Relaxed structures from a DFT study of the aqueous cleavage of the Y-O bond of Y(OH)2(H2O)-OSi(OH)3 (a cluster model of a silicate of Y) by H2O2 (keeping its O-O bond); 3 further explicit waters

They can include metastable forms and fragments. Learned potentials proposed many of the starting structures.

The reactants' complex (15 H, 12 O, 1 Si and 1 Y atoms, singlet), relaxed in B3LYP-D4 in a continuum of water:
29
pbc="F F F"
O 2.852 -0.74 1.273
Si 1.378 -0.883 2.038
O 1.189 0.305 3.155
O 1.443 -2.332 2.817
O 0.278 -0.768 0.881
Y -0.301 1.075 -0.233
O 0.045 2.145 1.655
O -2.464 0.725 -0.37
O -0.336 0.284 -2.503
O -2.022 -1.795 -2.29
O -3.269 -1.24 -1.816
O 2.116 1.094 -0.685
O -1.048 -2.862 -0.071
O -0.216 3.232 -1.33
H 3.647 -0.639 1.817
H 0.769 1.114 2.719
H 0.723 -2.547 3.43
H 0.292 3.074 1.753
H -3.044 0.823 0.398
H 0.491 0.033 -2.941
H -0.932 -0.514 -2.541
H -1.658 -2.271 -1.482
H -2.965 -0.443 -1.237
H 2.412 0.91 -1.59
H 2.587 0.448 -0.108
H -0.515 -2.104 0.307
H -0.41 -3.576 -0.22
H -0.847 3.418 -2.044
H -0.197 4.033 -0.781

The products' complex (15 H, 12 O, 1 Si and 1 Y atoms, singlet), relaxed in B3LYP-D4 in a continuum of water:
29
pbc="F F F"
O -1.746 -2.027 0.615
Si -0.433 -2.711 1.329
O -0.892 -4.136 1.999
O 0.095 -1.818 2.592
O 0.75 -2.97 0.233
Y 0.927 1.002 -0.291
O 0.605 0.679 1.88
O 2.029 -0.85 -0.619
O 1.297 1.839 -2.507
O -1.46 1.405 -0.545
O -1.013 0.055 -0.924
O -2.041 1.025 2.017
O -0.747 0.465 -3.588
O 1.805 3.175 0.222
H -1.561 -1.227 0.051
H -1.267 -4.816 1.42
H 0.325 -0.861 2.377
H 1.123 1.139 2.555
H 1.261 -2.164 -0.118
H 0.606 1.415 -3.086
H 1.268 2.791 -2.689
H -1.844 1.271 0.374
H -1.052 0.891 2.103
H -2.423 0.142 2.144
H 2.446 -1.038 -1.472
H -0.502 -0.353 -4.047
H -0.932 0.196 -2.649
H 1.796 3.884 -0.442
H 1.58 3.598 1.066

An intermediate (15 H, 12 O, 1 Si and 1 Y atoms, singlet), relaxed in B3LYP-D4 in a continuum of water:
29
pbc="F F F"
O 1.46 -2.452 -0.934
Si 0.026 -1.812 -1.402
O -1.024 -3.043 -1.709
O 0.17 -1.003 -2.851
O -0.488 -0.715 -0.35
Y 0.794 0.986 0.574
O 2.41 -0.516 0.545
O -0.104 0.351 2.692
O 0.937 1.426 -1.799
O 1.926 2.601 1.97
O 2.072 2.819 0.517
O -2.762 0.653 -0.787
O -1.781 -1.562 1.859
O -1.177 2.419 0.474
H 1.962 -1.785 -0.355
H -1.122 -3.732 -1.034
H 0.602 -1.451 -3.593
H 3.343 -0.281 0.454
H -0.789 -0.363 2.577
H 1.757 1.813 -2.141
H 0.728 0.656 -2.378
H 2.808 2.296 2.251
H -3.463 0.262 -0.244
H -1.975 0.054 -0.671
H -0.502 1.032 3.256
H -1.487 -2.457 2.086
H -1.34 -1.353 0.991
H -1.898 1.907 0.019
H -1.084 3.248 -0.019

An intermediate (15 H, 12 O, 1 Si and 1 Y atoms, singlet), relaxed in B3LYP-D4 in a continuum of water:
29
pbc="F F F"
O -2.483 -1.645 -0.722
Si -1.31 -2.085 0.346
O -1.069 -3.718 0.247
O -1.856 -1.941 1.899
O 0.007 -1.203 0.076
Y 0.235 0.873 -0.7
O 0.413 1.543 1.624
O 2.657 0.63 -0.405
O 0.925 0.214 -2.91
O -1.824 1.594 -0.368
O -1.803 0.724 -1.581
O -2.184 0.796 2.087
O 2.438 -1.641 1.029
O 0.877 3.114 -1.389
H -2.305 -0.723 -1.112
H -0.787 -4.067 -0.61
H -2.05 -1.004 2.135
H 1.089 1.08 2.143
H 2.78 -0.189 0.146
H 0.273 -0.191 -3.504
H 1.741 -0.298 -3.024
H -2.213 1.053 1.108
H -0.453 1.331 2.049
H -2.904 1.275 2.523
H 3.117 1.342 0.066
H 1.49 -1.597 0.707
H 2.812 -2.441 0.631
H 1.797 3.305 -1.636
H 0.587 3.87 -0.855

The reactants' complex (15 H, 12 O, 1 Si and 1 Y atoms, singlet), relaxed in B3LYP-D4 in a continuum of water:
29
pbc="F F F"
O 2.836 -0.778 1.284
Si 1.367 -0.887 2.063
O 1.208 0.317 3.168
O 1.415 -2.328 2.859
O 0.259 -0.767 0.916
Y -0.303 1.072 -0.216
O 0.08 2.157 1.656
O -2.467 0.712 -0.33
O -0.368 0.355 -2.51
O -2.011 -1.759 -2.313
O -3.26 -1.229 -1.815
O 2.104 1.022 -0.712
O -1.004 -2.859 -0.124
O -0.233 3.24 -1.293
H 3.637 -0.68 1.82
H 0.796 1.127 2.726
H 0.7 -2.522 3.484
H 0.339 3.083 1.743
H -3.03 0.766 0.454
H 0.456 0.133 -2.97
H -0.947 -0.454 -2.559
H -1.631 -2.244 -1.518
H -2.961 -0.441 -1.221
H 2.373 0.798 -1.616
H 2.571 0.385 -0.123
H -0.493 -2.102 0.287
H -0.348 -3.551 -0.292
H -0.757 3.395 -2.095
H -0.331 4.041 -0.754

An intermediate (15 H, 12 O, 1 Si and 1 Y atoms, singlet), relaxed in B3LYP-D4 in a continuum of water:
29
pbc="F F F"
O -1.938 -3.245 -0.263
Si -1.877 -1.593 -0.183
O -2.25 -1.122 1.356
O -3.069 -1.174 -1.23
O -0.44 -0.981 -0.578
Y 0.592 0.884 0.019
O -0.751 2.342 -0.839
O -0.29 0.566 2.05
O 2.204 2.565 0.62
O 2.317 -0.484 1.318
O 1.865 -0.7 2.675
O -3.051 1.471 -1.807
O 1.607 -2.659 -0.01
O 2.198 0.31 -1.684
H -1.387 -3.731 0.367
H -1.58 -0.48 1.733
H -3.106 -0.207 -1.457
H -0.707 3.307 -0.807
H -0.538 1.323 2.599
H 2.297 3.386 0.112
H 3.1 2.321 0.901
H 2.187 -1.38 0.881
H -2.191 1.84 -1.431
H -3.756 1.933 -1.33
H 0.962 -0.231 2.632
H 2.146 -2.839 -0.796
H 0.83 -2.129 -0.336
H 2.701 1.012 -2.128
H 1.924 -0.303 -2.384

An intermediate (15 H, 12 O, 1 Si and 1 Y atoms, singlet), relaxed in B3LYP-D4 in a continuum of water:
29
pbc="F F F"
O -1.732 -1.605 -0.674
Si -0.736 -2.08 0.463
O -0.069 -3.574 0.246
O -1.315 -2.187 1.994
O 0.502 -0.923 0.478
Y 0.499 1.429 -0.244
O 0.622 1.725 2.148
O 0.922 3.413 -0.792
O 1.04 0.498 -2.365
O -1.684 1.539 0.276
O -1.661 0.911 -1.055
O -1.762 0.425 2.66
O -0.512 -1.565 -3.04
O 2.857 1.018 0.186
H -1.786 -0.101 -0.88
H 0.196 -3.813 -0.654
H -1.565 -1.313 2.382
H 1.412 1.395 2.602
H -1.044 -1.632 -2.192
H 0.483 -0.275 -2.673
H 1.964 0.25 -2.524
H -1.919 0.767 1.733
H -0.149 1.279 2.572
H -2.496 0.751 3.201
H 1.194 4.304 -1.031
H -1.153 -1.361 -3.736
H 1.2 -1.052 1.14
H 3.487 1.64 -0.21
H 3.205 0.134 -0.013
